Relaxed structures from a DFT study of ZrI3 adsorbed on Si-terminated ZrSi2(021) (axes c < a < b)

They can include metastable forms and reference structures, such as a clean host or a free molecule. Learned potentials proposed many of the starting structures, and made any amorphous part.

A slab (I3Si36Zr19), relaxed in rev-vdW-DF2 with the first 30 atoms held:
58
Lattice="9.9472 0 0 -3.7619 9.2084 0 0 0 27.5" pbc="T T F"
Si 2.498 0.55 6
Si 4.559 3.619 6
Si 6.621 6.689 6
Si 7.399 1.712 6.352
Si -0.487 4.781 6.352
Si 1.575 7.851 6.352
Zr 9.669 0.187 7.045
Zr 1.783 3.256 7.045
Zr 3.845 6.326 7.045
Zr 4.782 1.242 7.301
Zr 6.844 4.311 7.301
Zr -1.041 7.381 7.301
Si -0.833 2.787 7.993
Si 1.229 5.856 7.993
Si 3.291 8.926 7.993
Si 2.007 0.879 8.345
Si 4.068 3.949 8.345
Si 6.13 7.018 8.345
Si 5.917 2.707 9.291
Si -1.969 5.777 9.291
Si 0.093 8.846 9.291
Si 8.756 0.8 9.642
Si 0.871 3.869 9.642
Si 2.932 6.939 9.642
Zr 3.141 2.345 10.335
Zr 5.202 5.414 10.335
Zr -2.683 8.484 10.335
Zr 6.14 0.33 10.591
Zr 8.202 3.4 10.591
Zr 0.316 6.469 10.591
Si 0.505 1.888 11.267
Si 2.573 4.951 11.307
Si 4.637 8.024 11.307
Si -0.392 9.172 11.638
Si 5.413 3.059 11.674
Si -2.486 6.11 11.674
Si 7.238 1.817 12.584
Si -0.645 4.891 12.584
Si 1.462 7.927 12.574
Si 2.236 2.906 12.979
Si 4.3 6.02 13.008
Si -3.545 9.109 12.979
Zr 4.588 1.342 13.612
Zr -1.208 7.523 13.612
Zr 6.623 4.46 13.734
Zr -0.399 2.495 13.857
Zr 1.661 5.541 13.953
Zr 3.746 8.645 13.952
Si 1.83 0.998 14.547
Si 3.914 3.865 14.453
Si 6.151 7.194 14.453
Si 7.025 1.983 14.914
Si -0.878 5.025 14.913
Si 1.185 8.113 14.902
Zr 4.327 6.003 15.922
I 6.449 4.578 17.053
I 1.81 5.292 17.136
I 4.033 8.601 17.136

A slab (I3Si36Zr19), relaxed in rev-vdW-DF2 with the first 30 atoms held:
58
Lattice="9.9472 0 0 -3.7619 9.2084 0 0 0 27.5" pbc="T T F"
Si 2.498 0.55 6
Si 4.559 3.619 6
Si 6.621 6.689 6
Si 7.399 1.712 6.352
Si -0.487 4.781 6.352
Si 1.575 7.851 6.352
Zr 9.669 0.187 7.045
Zr 1.783 3.256 7.045
Zr 3.845 6.326 7.045
Zr 4.782 1.242 7.301
Zr 6.844 4.311 7.301
Zr -1.041 7.381 7.301
Si -0.833 2.787 7.993
Si 1.229 5.856 7.993
Si 3.291 8.926 7.993
Si 2.007 0.879 8.345
Si 4.068 3.949 8.345
Si 6.13 7.018 8.345
Si 5.917 2.707 9.291
Si -1.969 5.777 9.291
Si 0.093 8.846 9.291
Si 8.756 0.8 9.642
Si 0.871 3.869 9.642
Si 2.932 6.939 9.642
Zr 3.141 2.345 10.335
Zr 5.202 5.414 10.335
Zr -2.683 8.484 10.335
Zr 6.14 0.33 10.591
Zr 8.202 3.4 10.591
Zr 0.316 6.469 10.591
Si 0.499 1.892 11.253
Si 2.59 4.972 11.267
Si 4.624 7.999 11.267
Si -0.389 9.17 11.634
Si 5.418 3.075 11.674
Si 7.449 6.099 11.675
Si 7.247 1.817 12.604
Si -0.641 4.881 12.603
Si 1.421 7.955 12.596
Si 2.247 2.997 12.936
Si -3.624 9.063 12.936
Si 4.358 5.981 13.064
Zr 4.557 1.393 13.603
Zr -1.266 7.533 13.602
Zr 6.625 4.458 13.743
Zr -0.376 2.48 13.835
Zr 1.706 5.563 13.836
Zr 3.743 8.595 13.836
Si 1.918 0.938 14.224
Si 3.848 3.984 14.528
Si 6.014 7.208 14.528
Si 1.196 8.106 14.941
Si 6.944 1.877 14.968
Si -0.812 5.144 14.967
I 0.817 1.671 16.587
Zr 8.259 3.372 16.671
I 5.92 4.925 16.842
I -1.293 3.238 19.419

A slab (I3Si36Zr19), relaxed in rev-vdW-DF2 with the first 30 atoms held:
58
Lattice="9.9472 0 0 -3.7619 9.2084 0 0 0 27.5" pbc="T T F"
Si 2.498 0.55 6
Si 4.559 3.619 6
Si 6.621 6.689 6
Si 7.399 1.712 6.352
Si -0.487 4.781 6.352
Si 1.575 7.851 6.352
Zr 9.669 0.187 7.045
Zr 1.783 3.256 7.045
Zr 3.845 6.326 7.045
Zr 4.782 1.242 7.301
Zr 6.844 4.311 7.301
Zr -1.041 7.381 7.301
Si -0.833 2.787 7.993
Si 1.229 5.856 7.993
Si 3.291 8.926 7.993
Si 2.007 0.879 8.345
Si 4.068 3.949 8.345
Si 6.13 7.018 8.345
Si 5.917 2.707 9.291
Si -1.969 5.777 9.291
Si 0.093 8.846 9.291
Si 8.756 0.8 9.642
Si 0.871 3.869 9.642
Si 2.932 6.939 9.642
Zr 3.141 2.345 10.335
Zr 5.202 5.414 10.335
Zr -2.683 8.484 10.335
Zr 6.14 0.33 10.591
Zr 8.202 3.4 10.591
Zr 0.316 6.469 10.591
Si 0.5 1.861 11.267
Si 2.56 4.962 11.252
Si 4.652 8.042 11.267
Si 5.435 3.031 11.634
Si -2.468 6.145 11.675
Si -0.436 9.169 11.675
Si 7.244 1.816 12.596
Si -0.638 4.887 12.603
Si 1.421 7.951 12.603
Si 2.199 2.925 12.936
Si 4.311 6.067 12.936
Si -3.527 9.051 13.063
Zr 4.557 1.393 13.603
Zr 6.619 4.462 13.602
Zr -1.259 7.528 13.743
Zr -0.381 2.455 13.836
Zr 1.686 5.549 13.834
Zr 3.769 8.632 13.836
Si 3.981 4.009 14.223
Si 1.89 1.069 14.528
Si 5.911 7.055 14.528
Si 7.019 1.967 14.941
Si -0.944 4.945 14.967
Si 1.251 8.209 14.968
I 2.889 4.752 16.586
Zr 0.365 6.427 16.671
I -1.957 8.003 16.845
I 0.645 6.111 19.419
